Relaxed structures: Pm-3m TbMg(110) on P4mm PbTiO3(100)

3 cells of TbMg(110) on 4 of PbTiO3(100), with [001] along [010]; the film is strained by +2.9% and +2.8% in the plane and −1.1% along its normal. The learned potential PET-MAD placed the film on the substrate, for up to three pairs of terminations. DFT then relaxed up to 6 Å on each side of the interface, with the rest of the substrate held and the rest of the film rigid, and the same atoms of each slab alone.

The interface (15 Mg, 60 O, 20 Pb, 15 Tb and 20 Ti atoms), relaxed in r2SCAN+rVV10:
130
Lattice="3.8953 0 0 0 16.5318 0 0 0 44.8" pbc="T T F"
O 1.945 2.581 7.099
Pb 0.01 3.959 7.11
O 1.945 6.714 7.099
Pb 0.01 8.092 7.11
O 1.945 10.847 7.099
Pb 0.01 12.225 7.11
O 1.945 14.98 7.099
Pb 0.01 16.358 7.11
Ti 1.952 2.214 8.946
Ti 1.952 6.347 8.946
Ti 1.952 10.479 8.946
Ti 1.952 14.613 8.946
O 1.941 0.439 8.959
O 3.893 2.579 8.978
O 1.941 4.572 8.959
O 3.893 6.712 8.978
O 1.941 8.704 8.959
O 3.893 10.844 8.978
O 1.941 12.838 8.959
O 3.893 14.977 8.978
O 1.944 2.558 10.951
Pb 0.008 4.118 10.974
O 1.944 6.691 10.951
Pb 0.008 8.251 10.974
O 1.944 10.824 10.951
Pb 0.008 12.384 10.974
O 1.944 14.957 10.951
Pb 0.008 16.517 10.974
O 1.948 0.443 12.884
Ti 1.948 2.231 12.884
O 0 2.542 12.884
O 1.948 4.576 12.884
Ti 1.948 6.364 12.884
O 0 6.676 12.884
O 1.948 8.709 12.884
Ti 1.948 10.496 12.884
O 0 10.808 12.884
O 1.948 12.842 12.884
Ti 1.948 14.629 12.884
O 0 14.941 12.884
Pb 0 0.016 14.832
O 1.948 2.542 14.832
Pb 0 4.149 14.832
O 1.948 6.676 14.832
Pb 0 8.282 14.832
O 1.948 10.808 14.832
Pb 0 12.415 14.832
O 1.948 14.941 14.832
O 1.948 0.443 16.78
Ti 1.948 2.231 16.78
O 0 2.542 16.78
O 1.948 4.576 16.78
Ti 1.948 6.364 16.78
O 0 6.676 16.78
O 1.948 8.709 16.78
Ti 1.948 10.496 16.78
O 0 10.808 16.78
O 1.948 12.842 16.78
Ti 1.948 14.629 16.78
O 0 14.941 16.78
Pb 0 0.016 18.727
O 1.948 2.542 18.727
Pb 0 4.149 18.727
O 1.948 6.676 18.727
Pb 0 8.282 18.727
O 1.948 10.808 18.727
Pb 0 12.415 18.727
O 1.948 14.941 18.727
O 1.948 0.451 20.741
Ti 1.948 2.259 20.659
O 0.001 2.573 20.725
Ti 1.948 6.424 20.673
O 1.948 8.684 20.739
Ti 1.948 10.496 20.686
O 0.001 10.815 20.707
O 1.948 12.843 20.733
Ti 1.948 14.653 20.676
O 0.001 14.977 20.714
O 1.948 4.595 20.791
O 0.001 6.696 20.763
Pb 0.001 0.062 22.459
Pb 0 4.173 22.464
Pb 0.001 12.421 22.464
Pb 0.001 8.239 22.588
O 1.949 2.549 22.707
O 1.948 6.748 22.71
O 1.949 10.826 22.667
O 1.948 15.001 22.672
Ti 1.95 6.003 24.523
Ti 1.949 2.356 24.584
Ti 1.95 10.79 24.643
Ti 1.95 14.798 24.61
O 0.001 6.531 24.687
O 0.002 10.955 24.693
O 0.002 2.244 24.782
O 1.95 12.88 24.762
O 1.95 0.407 24.939
O 0.002 14.945 24.866
O 1.95 4.262 25.158
O 1.951 9.146 25.646
Tb 0.003 12.8 26.13
Tb 0.002 0.4 26.169
Tb 0.003 8.065 26.336
Mg 1.952 4.34 27.17
Mg 1.952 10.335 27.51
Mg 1.951 14.877 27.762
Mg 1.952 1.565 29.112
Mg 1.952 7.049 29.258
Mg 1.953 12.588 29.638
Tb 0.005 4.288 29.854
Tb 0.004 9.704 29.915
Tb 0.004 15.514 29.988
Tb 0.005 1.569 32.42
Mg 1.953 4.325 32.42
Tb 0.005 7.08 32.42
Mg 1.953 9.835 32.42
Tb 0.005 12.591 32.42
Mg 1.953 15.346 32.42
Mg 1.954 1.572 35.025
Mg 1.954 7.083 35.025
Mg 1.954 12.594 35.025
Tb 0.001 4.325 35.099
Tb 0.001 9.836 35.099
Tb 0.001 15.346 35.099
Tb 0.002 1.563 37.569
Tb 0.002 7.073 37.569
Tb 0.002 12.584 37.569
Mg 1.95 4.321 37.731
Mg 1.95 9.831 37.731
Mg 1.95 15.342 37.731

The strained slab of Pm-3m TbMg(110) alone (15 Mg and 15 Tb atoms), relaxed in r2SCAN+rVV10:
30
Lattice="3.8953 0 0 0 16.5318 0 0 0 24" pbc="T T F"
Mg 1.966 4.499 6.662
Mg 1.966 10.01 6.662
Mg 1.966 15.52 6.662
Tb 0.019 1.744 6.895
Tb 0.019 7.254 6.895
Tb 0.019 12.765 6.895
Tb 0.018 4.502 9.283
Tb 0.018 10.013 9.284
Tb 0.018 15.523 9.283
Mg 1.966 1.747 9.42
Mg 1.966 7.258 9.42
Mg 1.966 12.768 9.42
Tb 0.019 1.75 12.006
Mg 1.967 4.505 12.006
Tb 0.019 7.26 12.006
Mg 1.967 10.015 12.006
Tb 0.019 12.771 12.006
Mg 1.967 15.526 12.006
Mg 1.968 1.752 14.61
Mg 1.968 7.263 14.61
Mg 1.968 12.774 14.61
Tb 0.015 4.505 14.684
Tb 0.015 10.016 14.684
Tb 0.015 15.526 14.684
Tb 0.016 1.743 17.154
Tb 0.016 7.254 17.154
Tb 0.016 12.764 17.154
Mg 1.964 4.501 17.317
Mg 1.964 10.011 17.317
Mg 1.964 15.522 17.317

The interface (15 Mg, 60 O, 20 Pb, 15 Tb and 20 Ti atoms), relaxed in r2SCAN+rVV10:
130
Lattice="3.8953 0 0 0 16.5318 0 0 0 44.8" pbc="T T F"
O 0.003 2.51 7.014
O 0.003 6.643 7.014
O 0.003 10.776 7.014
O 0.003 14.909 7.014
O 1.948 0.468 7.125
O 1.948 4.601 7.125
O 1.948 8.734 7.125
O 1.948 12.867 7.125
Ti 1.946 2.236 7.203
Ti 1.946 6.369 7.203
Ti 1.946 10.502 7.203
Ti 1.946 14.635 7.203
Pb 0 0.076 8.868
Pb 0 4.209 8.868
Pb 0 8.342 8.868
Pb 0 12.475 8.868
O 1.948 2.512 9.013
O 1.948 6.645 9.013
O 1.948 10.778 9.013
O 1.948 14.911 9.013
O 1.946 0.462 10.978
Ti 1.941 2.227 10.998
O 0.001 2.549 10.976
O 1.946 4.594 10.978
Ti 1.941 6.36 10.998
O 0.001 6.682 10.976
O 1.946 8.727 10.978
Ti 1.941 10.492 10.998
O 0.001 10.815 10.976
O 1.946 12.86 10.978
Ti 1.941 14.626 10.998
O 0.001 14.948 10.976
Pb 0 0.016 12.912
O 1.948 2.542 12.912
Pb 0 4.149 12.912
O 1.948 6.676 12.912
Pb 0 8.282 12.912
O 1.948 10.808 12.912
Pb 0 12.415 12.912
O 1.948 14.941 12.912
O 1.948 0.443 14.859
Ti 1.948 2.231 14.859
O 0 2.542 14.859
O 1.948 4.576 14.859
Ti 1.948 6.364 14.859
O 0 6.676 14.859
O 1.948 8.709 14.859
Ti 1.948 10.496 14.859
O 0 10.808 14.859
O 1.948 12.842 14.859
Ti 1.948 14.629 14.859
O 0 14.941 14.859
Pb 0 0.016 16.807
O 1.948 2.542 16.807
Pb 0 4.149 16.807
O 1.948 6.676 16.807
Pb 0 8.282 16.807
O 1.948 10.808 16.807
Pb 0 12.415 16.807
O 1.948 14.941 16.807
O 1.948 0.443 18.755
Ti 1.948 2.231 18.755
O 0 2.542 18.755
O 1.948 4.576 18.755
Ti 1.948 6.364 18.755
O 0 6.676 18.755
O 1.948 8.709 18.755
Ti 1.948 10.496 18.755
O 0 10.808 18.755
O 1.948 12.842 18.755
Ti 1.948 14.629 18.755
O 0 14.941 18.755
Pb 0.001 0.025 20.647
O 1.948 2.568 20.64
Pb 0.001 4.205 20.638
O 1.948 6.67 20.685
Pb 0.001 8.244 20.74
O 1.948 10.834 20.74
Pb 0.001 12.38 20.718
O 1.948 14.924 20.739
O 1.949 0.46 22.574
Ti 1.949 2.266 22.559
O 0.001 2.561 22.559
O 1.948 4.529 22.569
Ti 1.949 6.301 22.639
O 0.001 6.56 22.6
O 1.949 8.666 22.637
Ti 1.949 10.413 22.701
O 0.001 10.843 22.696
Ti 1.949 14.751 22.693
O 1.949 12.965 22.834
O 0.001 15.035 22.759
Pb 0.003 0.273 24.436
O 1.948 2.571 24.451
Pb 0.001 3.917 24.534
Pb 0.002 12.466 24.491
O 1.949 6.455 24.62
O 1.949 10.774 24.647
O 1.95 15.236 24.738
Pb 0.002 8.004 24.806
Tb 1.951 5.669 26.662
Tb 1.952 10.466 26.759
Tb 1.952 15.529 26.864
Mg 0.007 2.071 27.366
Mg 0.005 12.943 27.612
Mg 0.005 7.954 27.755
Mg 0.006 5.132 29.603
Mg 0.006 10.554 29.728
Mg 0.006 16.13 29.702
Tb 1.955 2.365 29.919
Tb 1.953 13.38 30.035
Tb 1.953 7.805 30.134
Mg 0.006 2.334 32.546
Tb 1.954 5.089 32.546
Mg 0.006 7.844 32.546
Tb 1.954 10.6 32.546
Mg 0.006 13.355 32.546
Tb 1.954 16.11 32.546
Tb 1.949 2.334 35.225
Mg 0.008 5.092 35.151
Tb 1.949 7.845 35.225
Mg 0.008 10.602 35.151
Tb 1.949 13.355 35.225
Mg 0.008 16.113 35.151
Tb 1.95 5.082 37.694
Tb 1.95 10.593 37.694
Tb 1.95 16.104 37.694
Mg 0.003 2.33 37.857
Mg 0.003 7.84 37.857
Mg 0.003 13.351 37.857
